Relaxed structures: amorphous Ge17Se57S20Te6

A learned potential made each cell by melting and quenching, and DFT then relaxed it at 0 K.

A cell of the glass, with its volume free (17 Ge, 20 S, 57 Se and 6 Te atoms), relaxed in r2SCAN+rVV10:
100
Lattice="14.4745 0 0 0 14.4745 0 0 0 14.4745" pbc="T T T"
S 3.442 14.426 0.137
Ge 5.385 13.293 0.229
Se 0.764 4.171 0.268
Se 12.819 10.278 0.357
Se 7.315 6.105 0.598
S 7.014 9.801 0.573
Se 12.434 7.007 0.995
S 0.993 12.21 0.974
Se 4.067 1.879 1.07
Ge 2.174 5.86 1.191
Ge 9.126 9.563 1.292
Se 9.029 4.837 1.45
Ge 13.421 1.301 1.537
Se 11.824 3.052 1.579
Se 9.885 11.797 1.629
Ge 2.009 2.83 1.804
S 1.323 7.784 1.917
S 13.911 11.29 1.955
Se 8.481 0.92 2.115
Ge 10.575 6.444 2.352
S 12.126 14.171 2.386
Se 6.066 7.011 2.501
Se 5.837 12.71 2.491
Ge 8.194 13.075 2.737
Ge 10.692 1.368 2.822
S 0.706 1.423 2.928
Ge 13.868 7.19 2.901
Se 3.019 4.599 3.031
S 9.559 8.305 3.085
Se 2.904 10.925 3.737
S 13.65 5.173 3.831
Te 6.201 5.256 4.255
Se 11.504 5.493 4.382
Te 3.648 8.585 4.362
Se 3.553 1.158 4.507
Se 6.022 1.369 4.644
Se 13.485 8.816 4.647
Se 10.253 1.726 5.122
Se 8.733 12.912 5.065
Se 8.421 10.578 5.279
Se 8.464 5.652 5.356
S 13.262 0.178 5.615
Te 1.466 11.605 5.735
S 12.274 1.903 6.043
Se 6.157 11.153 5.999
Se 0.396 7.703 6.127
Se 8.144 7.708 6.531
Se 4.949 9.259 6.498
Se 12.378 12.913 6.631
Se 2.88 0.919 6.682
Se 2.087 4.369 6.733
Se 6.52 1.033 6.846
S 13.418 6.247 7.147
Se 10.464 7.622 7.192
Te 3.336 12.922 7.22
Se 4.03 5.446 7.47
Se 6.948 3.148 7.822
Se 14.01 12.607 8.337
Se 14.418 2.192 8.713
S 10.985 3.795 8.764
Ge 0.968 4.328 8.848
Se 10.51 10.923 8.803
Se 5.025 3.877 8.93
S 14.102 6.169 9.043
Se 10.287 8.605 9.274
S 1.99 10.325 9.444
S 8.272 5.857 9.752
Se 6.355 13.631 9.853
Ge 12.493 2.678 9.995
Se 3.97 9.577 9.991
Te 12.431 11.752 10.24
S 4.381 14.44 10.261
Se 3.445 7.32 10.389
Ge 9.775 4.408 10.534
Se 11.638 0.541 10.66
Se 2.365 4.461 10.812
Se 8.468 2.611 11.426
Se 13.573 9.132 11.366
Ge 1.064 10.47 11.508
Se 4.733 1.807 11.589
Se 7.196 6.011 11.727
Se 6.436 8.201 11.714
Se 0.992 12.848 11.681
S 2.699 2.473 11.805
S 8.542 11.342 11.85
Se 13.106 4.021 11.861
Ge 6.78 12.692 12.032
Se 11.204 5.406 12.166
Se 0.047 7.024 12.379
Ge 2.335 7.589 12.515
Te 10.361 1.446 12.649
Ge 7.951 9.511 13.025
Se 4.902 11.649 13.013
S 2.335 9.725 13.158
Se 10.044 8.648 13.73
Se 12.133 12.266 13.684
Ge 14.322 13.167 13.732
Se 7.218 14.378 13.659
Se 14.114 1.053 13.756
Se 3.782 6.478 14.053

A cell of the glass, with its volume free (17 Ge, 20 S, 57 Se and 6 Te atoms), relaxed in r2SCAN+rVV10:
100
Lattice="14.4371 0 0 0 14.4371 0 0 0 14.4371" pbc="T T T"
Ge 10.08 3.674 0.283
Ge 1.96 6.666 0.263
Te 6.371 2.982 0.514
Se 8.046 4.892 0.516
Se 5.871 13.361 0.489
Ge 10.138 0.312 0.783
Se 3.588 5.09 0.992
Se 13.364 12.315 1.01
Se 5.086 11.298 1.301
Se 1.268 12.593 1.308
Se 14.211 4.373 1.378
S 2.174 1.546 1.748
Se 12.168 1.082 1.776
Se 0.174 6.667 1.845
Ge 1.941 3.734 2.068
Se 11.047 3.084 2.423
Te 2.152 9.386 2.375
Ge 7.183 13.29 2.464
Se 8.724 0.605 2.718
Se 8.319 11.176 2.741
Se 6.269 2.482 2.938
Se 9.399 7.672 2.982
Se 11.054 6.103 3.081
Se 4.033 12.092 3.271
Se 7.423 6.38 3.377
S 10.239 12.001 3.436
Se 3.681 7.911 3.686
Se 4.974 4.293 3.953
S 5.671 13.374 4.156
Se 2.098 4.032 4.426
Se 5.492 9.321 4.444
S 12.038 9.317 4.451
S 14.252 4.14 4.827
Se 2.034 14.408 5.08
Se 0.799 11.029 5.246
Se 6.599 7.455 5.301
S 11.59 5.948 5.383
S 12.718 14.074 5.442
Se 9.011 3.121 5.502
Ge 9.694 12.29 5.61
S 0.66 7.636 5.771
Ge 13.689 9.356 5.935
Se 5.361 3.369 6.093
Ge 0.227 13.185 6.071
Se 8.058 13.99 6.064
S 10.07 6.824 6.322
Ge 10.786 8.99 6.272
Se 9.702 1.226 6.649
Se 8.837 10.303 6.564
Se 7.41 4.249 6.812
Se 0.037 4.602 6.934
Se 2.375 8.639 6.912
Se 2.606 1.242 6.978
Se 11.555 12.93 6.957
Se 3.866 11.879 7.315
Se 3.637 6.764 7.366
S 12.433 9.363 7.785
Se 13.898 2.558 8.05
Ge 2.673 13.689 8.303
Se 0.339 13.135 8.435
Se 11.82 3.258 8.895
Se 6.756 7.45 8.939
S 6.851 11.432 9.286
Ge 4.669 11.753 9.552
Te 2.899 6.195 9.82
Te 8.723 0.404 9.905
Se 4.666 4.366 10.032
S 11.088 6.512 10.019
Se 12.793 5.149 10.113
S 8.451 8.298 10.069
Se 0.581 8.751 10.091
Se 3.825 13.85 10.357
Te 1.454 2.635 10.463
Ge 6.452 5.795 10.651
Se 11.141 0.372 10.822
S 9.888 11.206 10.884
Se 3.938 9.991 10.964
Se 1.678 10.605 11.048
Se 8.295 4.378 11.131
Se 0.055 0.642 11.203
Ge 7.758 11.765 11.303
Ge 10.001 5.899 11.91
Se 7.424 14.026 11.931
Te 14.007 7.467 12.039
Ge 11.006 12.77 12.025
S 13.144 11.997 12.078
Ge 7.647 8.459 12.188
S 5.917 7.073 12.426
Se 3.045 2.388 12.595
Se 1.263 5.665 12.659
S 6.971 10.447 12.95
Se 11.622 4.74 13.239
Se 13.796 1.379 13.338
Se 9.546 7.734 13.369
S 9.625 1.782 13.64
S 13.207 10.876 13.788
S 2.102 13.376 13.865
Ge 1.642 1.155 14.034
Se 10.092 12.59 14.258
Se 2.871 8.819 14.401

A cell of the glass, with its volume free (17 Ge, 20 S, 57 Se and 6 Te atoms), relaxed in r2SCAN+rVV10:
100
Lattice="14.4773 0 0 0 14.4773 0 0 0 14.4773" pbc="T T T"
Se 9.308 4.062 0.216
S 5.435 3.952 0.313
Se 3.85 2.329 0.413
Se 10.23 9.729 0.38
S 14.331 4.682 0.712
Se 3.67 12.996 0.952
Se 14.443 12.79 1.147
S 13.306 8.196 1.182
Te 10.713 2.235 1.409
Ge 8.838 8.07 1.428
Ge 0.011 6.492 2.013
Se 10.807 11.147 2.129
Se 6.578 3.899 2.15
Se 9.106 12.811 2.196
Se 1.765 13.772 2.239
Se 2.28 7.135 2.438
Se 10.073 6.312 2.495
Te 1.976 9.649 2.469
Se 5.262 12.696 2.592
S 7.524 9.085 2.902
Se 5.441 5.8 3.148
Se 5.81 0.452 3.166
Se 2.092 3.61 3.186
Se 11.764 14.052 3.511
Se 10.162 3.183 3.753
Te 14.192 3.423 3.991
Se 13.581 5.907 4.131
S 13.787 14.304 4.488
Se 10.424 7.409 4.572
Ge 8.122 7.944 4.733
Se 4.737 9.637 4.674
Ge 10.637 1.175 4.939
S 7.255 11.979 4.927
Se 6.646 6.059 5.096
Ge 4.752 0.808 5.269
S 4.959 3.033 5.525
Se 2.806 3.455 5.508
Se 2.43 0.323 5.592
S 2.86 12.579 5.615
Se 3.77 7.891 5.949
Se 1.478 8.231 5.889
Se 9.083 12.545 6.029
Se 8.788 0.385 6.22
Ge 6.305 10.452 6.261
S 12.142 1.839 6.483
Se 13.196 14.374 6.601
Se 9.28 4.285 6.733
S 8.037 9.074 6.679
Se 13.902 11.114 7.014
S 5.7 14.314 7.032
S 12.611 5.997 7.382
Se 11.849 10.004 7.431
Ge 4.069 12.838 7.482
Se 1.019 9.615 7.802
Se 2.859 5.506 7.953
S 7.958 3.523 8.346
Se 0.394 2.603 8.392
Ge 10.853 5.038 8.361
Se 5.245 10.943 8.356
Se 6.276 7.073 8.808
Te 2.775 3.228 9.041
Se 2.563 13.757 9.104
Se 13.743 6.37 9.243
Ge 7.751 5.407 9.585
S 9.692 6.512 9.561
S 11.577 3.382 9.686
Se 2.533 7.057 9.71
Te 7.821 13.285 9.677
Se 10.065 0.006 9.769
Se 11.805 9.652 9.752
Ge 13.717 4.054 9.857
S 13.182 12.927 10.439
S 6.379 0.537 10.494
Ge 4.728 6.932 10.587
S 10.195 10.828 10.682
Se 3.192 12.401 10.901
Se 1.592 10.686 11.028
Ge 11.074 12.884 11.187
Se 4.83 4.737 11.482
Se 7.174 4.561 11.74
Se 0.101 3.649 12.01
Se 5.151 8.852 11.969
Ge 14.286 11.875 12.085
S 0.682 7.259 12.57
Ge 6.028 0.067 12.66
Se 10.51 4.2 12.675
Se 11.623 6.259 12.737
Se 4.032 1.404 12.776
S 13.024 10.302 13.045
Se 5.628 12.229 13.063
Ge 13.845 5.558 13.196
Se 7.791 11.317 13.376
Se 11.128 13.45 13.522
Se 0.19 13.758 13.481
Ge 0.08 8.923 13.949
Se 7.677 6.98 14.145
Se 7.701 0.77 14.176
Te 5.275 7.886 14.289
Ge 8.905 13.204 14.322
Se 2.154 9.981 14.433

A cell of the glass, with its volume free (17 Ge, 20 S, 57 Se and 6 Te atoms), relaxed in r2SCAN+rVV10:
100
Lattice="14.5791 0 0 0 14.5791 0 0 0 14.5791" pbc="T T T"
Se 12.012 4.676 0.122
Se 7.499 3.182 0.275
Se 13.23 11.612 0.32
Se 9.767 13.141 0.45
S 2.493 10.586 1.001
Se 11.113 2.915 1.324
Se 14.124 13.62 1.289
Ge 7.614 13.202 1.475
Se 12.985 7.432 1.945
Se 5.856 9.08 1.888
S 11.959 10.749 1.908
Te 3.629 3.736 2.024
Se 2.641 7.124 2.2
Ge 3.581 9.279 2.437
Se 7.147 0.705 2.521
Se 2.849 1.349 2.512
Se 6.758 5.579 2.692
Se 8.883 6.624 2.78
Se 0.597 1.78 2.959
Se 13.256 9.519 3.17
Se 14.224 5.989 3.257
S 7.611 11.909 3.293
Se 12.09 3.182 3.515
Se 11.12 14.259 3.528
S 3.282 10.268 4.425
Ge 7.086 13.789 4.38
Se 10.578 1.743 4.559
Se 14.416 12.273 4.565
Se 6.573 4.54 4.793
Ge 8.505 7.855 4.76
S 9.531 9.828 4.976
S 6.349 8.351 5.128
Se 1.119 2.495 5.224
Se 12.91 5.689 5.198
Se 3.215 6.365 5.332
Te 12.078 12.655 5.27
Se 4.954 13.642 5.39
Ge 2.652 8.626 5.819
Ge 5.55 6.413 5.869
Se 8.779 14.12 6.028
Se 0.29 8.776 6.145
Se 1.177 13.62 6.236
S 13.953 2.179 6.379
Se 9.505 6.814 6.671
Se 14.404 6.58 6.825
Se 5.899 12.028 6.834
Ge 9.768 9.138 7.098
Se 14.25 0.057 7.506
Se 6.697 2.364 7.614
Se 3.747 9.176 7.869
Ge 7.688 0.236 8.016
Se 3.098 3.948 8.013
S 6.083 6.287 8.043
Se 11.798 10.009 8.032
S 3.405 0.543 8.236
Te 11.489 4.305 8.24
Se 7.932 9.706 8.513
S 6.279 13.162 8.695
Ge 4.623 2.314 8.802
S 10.904 11.862 8.848
S 2.651 7.599 8.944
Ge 4.114 5.853 8.969
Se 9.771 0.469 9.204
Te 13.756 3.257 9.424
Se 11.378 6.501 9.63
Se 2.794 11.984 9.825
Se 13.612 7.015 10.049
Ge 9.311 10.817 10.073
Ge 3.079 14.297 10.288
Se 9.645 2.299 10.681
S 1.403 1.022 11.046
S 4.604 5.56 11.114
Se 4.967 2.451 11.156
Se 10.255 9.099 11.408
Se 13.854 12.519 11.361
Se 5.08 0.122 11.509
Se 8.094 12.226 11.53
Se 2.376 5.856 11.688
Ge 1.422 11.592 11.72
Se 13.033 3.667 11.822
Te 9.137 5.496 12.233
S 1.22 9.44 12.293
Te 13.964 6.05 12.389
Ge 0.472 14.223 12.534
Se 4.813 9.713 12.635
Se 9.663 1.256 12.794
S 11.229 10.546 12.778
Se 1.962 3.874 12.965
S 2.113 12.937 13.376
Se 6.965 4.996 13.452
Ge 9.287 11.439 13.452
S 7.597 1.396 13.567
Ge 2.828 9.228 13.841
Se 3.977 3.489 14.105
Se 13.7 0.667 14.212
Se 10.428 6.403 14.194
S 8.252 9.697 14.378
S 2.783 7.093 14.535
Ge 6.122 10.35 14.509
Se 5.854 12.703 14.555

A cell of the glass, with its volume free (17 Ge, 20 S, 57 Se and 6 Te atoms), relaxed in r2SCAN+rVV10:
100
Lattice="14.5049 0 0 0 14.5049 0 0 0 14.5049" pbc="T T T"
Se 11.964 1.434 0.081
Ge 14.299 1.204 0.482
Se 12.613 7.787 0.551
Se 8.097 6.026 0.685
Te 12.634 11.753 0.666
Ge 8.437 3.661 0.941
Ge 5.148 4.228 0.899
Se 11.845 3.608 0.992
Se 0.787 13.669 1.366
S 2.891 14.497 1.641
Se 13.588 9.582 1.695
Ge 2.599 2.201 1.752
S 6.595 2.752 1.78
Se 8.831 12.145 1.953
Se 0.374 2.828 2.113
S 5.354 8.252 2.441
Se 11.099 12.636 2.476
Se 10.116 3.234 2.576
S 4.831 10.228 2.583
S 4.006 5.006 2.7
Se 9.476 6.115 3.279
S 3.798 3.093 3.438
Se 8.672 0.391 3.711
S 8.808 8.229 3.789
S 3.219 10.337 3.833
S 8.127 11.255 3.83
Se 11.659 6.141 4.181
Ge 6.634 7.954 4.295
S 0.748 8.293 4.306
Se 12.245 0.713 4.363
S 14.398 11.648 4.577
Se 0.309 6.205 4.885
Se 6.065 5.747 5.058
Te 8.027 2.311 5.23
Se 11.545 9.571 5.22
Se 4.879 13.056 5.212
Ge 8.315 13.051 5.194
Se 1.572 0.178 5.377
Ge 13.878 9.66 5.496
Ge 4.433 10.775 5.698
Ge 13.982 1.157 5.921
S 6.274 9.475 5.931
Se 13.816 3.511 6.142
Se 1.183 12.569 6.248
Ge 11.105 0.362 6.431
Se 11.081 5.843 6.45
S 2.957 4.083 6.495
Se 10.149 12.749 6.681
Ge 1.669 5.901 6.845
Se 6.602 13.324 6.775
Se 3.286 7.631 6.862
Se 9.794 2.211 7.139
Ge 11.095 8.162 7.072
Se 6.867 5.838 7.244
S 0.016 9.118 7.583
Se 12.985 0.287 7.907
Se 3.46 10.607 7.913
Se 9.118 8.977 8.15
Ge 4.878 6.644 8.35
Se 3.497 12.979 8.394
S 4.555 1.565 8.488
S 6.44 2.331 8.543
Ge 14.278 3.709 8.475
Ge 3.207 3.37 8.574
S 0.401 5.832 8.71
Se 12.643 8.902 8.725
S 1.354 2.324 9.279
Se 9.994 5.319 9.26
Se 5.6 8.483 9.688
S 12.511 3.163 9.775
Se 13.797 12.069 9.828
Se 3.999 5.104 9.974
Ge 9.247 7.469 9.966
S 7.986 11.783 9.954
Se 10.117 0.455 10.294
Se 6.504 13.341 10.281
Se 7.004 2.765 10.635
Se 2.543 13.004 10.618
Se 11.932 5.084 10.67
Se 7.071 7.101 10.89
Ge 7.881 0.599 11.153
Se 14.245 10.166 11.209
Se 13.344 13.746 11.402
Te 10.79 10.478 11.759
Se 10.603 7.899 11.862
Se 11.075 13.619 12.039
Se 8.364 11.102 12.086
Te 3.843 14.382 12.247
Te 4.679 10.495 12.801
Se 0.734 1.915 12.853
Se 14.152 3.969 12.926
Se 14.05 7.314 13.214
Te 0.793 11.512 13.161
Se 9.1 2.693 13.365
Se 8.02 0.567 13.536
Se 1.112 5.712 13.815
Se 5.164 12.692 13.841
Se 6.124 5.692 13.866
Se 2.519 9.881 14.032
Se 3.473 3.088 14.21

A cell of the glass, with its volume free (17 Ge, 20 S, 57 Se and 6 Te atoms), relaxed in r2SCAN+rVV10:
100
Lattice="14.3984 0 0 0 14.3984 0 0 0 14.3984" pbc="T T T"
Se 5.469 5.489 0.232
S 5.325 11.153 0.255
Te 3.441 2.01 0.419
S 6.911 0.019 0.647
Ge 6.841 7.424 0.6
S 10.608 6.118 0.813
Se 12.71 8.966 0.845
Ge 1.818 9.185 1.068
S 14.361 10.426 1.114
Se 8.834 11.121 1.527
Se 0.455 14.271 1.739
Ge 12.61 2.696 1.802
Se 10.488 4.089 1.827
Se 8.914 7.092 1.846
Se 1.842 7 1.962
Ge 6.55 10.765 2.122
Ge 1.666 1.849 2.275
Se 0.203 3.768 2.424
Se 4.951 5.379 2.515
S 3.052 10.467 2.467
Se 6.053 8.485 2.622
S 11.724 1.22 3.201
S 6.711 4.161 3.184
Ge 9.951 10.5 3.533
Se 11.727 12.107 3.468
S 5.625 12.06 3.734
Se 4.884 1.025 3.783
Se 8.514 14.239 3.81
S 10.176 4.606 4.066
S 10.916 8.497 4.101
Ge 2.069 7.668 4.238
S 2.213 9.925 4.265
Se 2.64 1.437 4.402
Se 13.404 10.698 4.411
Se 5.869 2.946 4.773
Se 14.38 6.783 5.014
Se 12.072 4.42 5.127
Ge 7.404 12.516 5.083
Ge 12.251 2.026 5.245
Se 8.466 10.429 5.339
Se 8.741 1.522 5.4
Se 3.731 6.699 5.634
Te 14.084 13.431 5.622
Se 2.547 4.628 5.717
Se 11.928 9.435 5.81
Se 7.104 6.551 5.894
Se 2.179 12.984 5.882
S 14.292 1.585 5.974
Se 5.391 9.558 6.435
S 0.753 5.499 6.648
Se 9.065 5.495 6.644
Se 10.67 0.959 6.652
S 0.981 9.556 7.267
Se 7.302 13.426 7.307
Ge 2.249 11.385 7.628
Se 6.329 3.311 8.121
Te 6.412 7.688 8.123
Se 4.545 10.976 8.085
Se 12.508 7.023 8.388
Te 10.018 7.617 8.477
Se 4.461 0.319 8.571
Se 2.756 1.96 8.585
Te 8.529 11.613 8.668
Se 1.585 8.504 9.116
Se 10.87 3.182 9.342
Te 7.828 5.082 9.268
Ge 4.337 3.562 9.374
Se 12.685 1.663 9.505
Se 3.566 5.8 9.453
S 1.528 12.31 9.523
Se 11.725 13.965 9.804
Se 0.244 4.307 10.447
Ge 12.822 5.893 10.461
Ge 1.008 10.362 10.519
S 13.204 10.644 10.53
S 7.688 0.822 10.602
Se 10.017 9.288 10.645
Se 6.906 11.151 10.55
Ge 5.426 0.769 10.758
Se 11.043 4.526 11.265
Se 2.072 5.529 11.252
S 4.731 2.778 11.463
Ge 12.097 9.11 11.706
Se 6.862 5.029 11.803
Se 11.61 13.579 12.099
S 13.283 7.271 12.17
Se 4.439 13.578 12.226
Se 8.393 6.765 12.26
Se 2.57 10.645 12.288
Se 8.155 12.16 12.305
Se 8.262 1.975 12.393
Se 13.813 13.088 12.728
Se 7.072 8.601 12.972
Se 1.508 2.244 13.175
Se 2.752 8.593 13.387
Ge 6.262 12.877 13.552
S 11.436 9.885 13.732
Ge 14.304 0.656 13.983
Se 12.243 1.911 14.024
Se 8.872 0.504 14.151
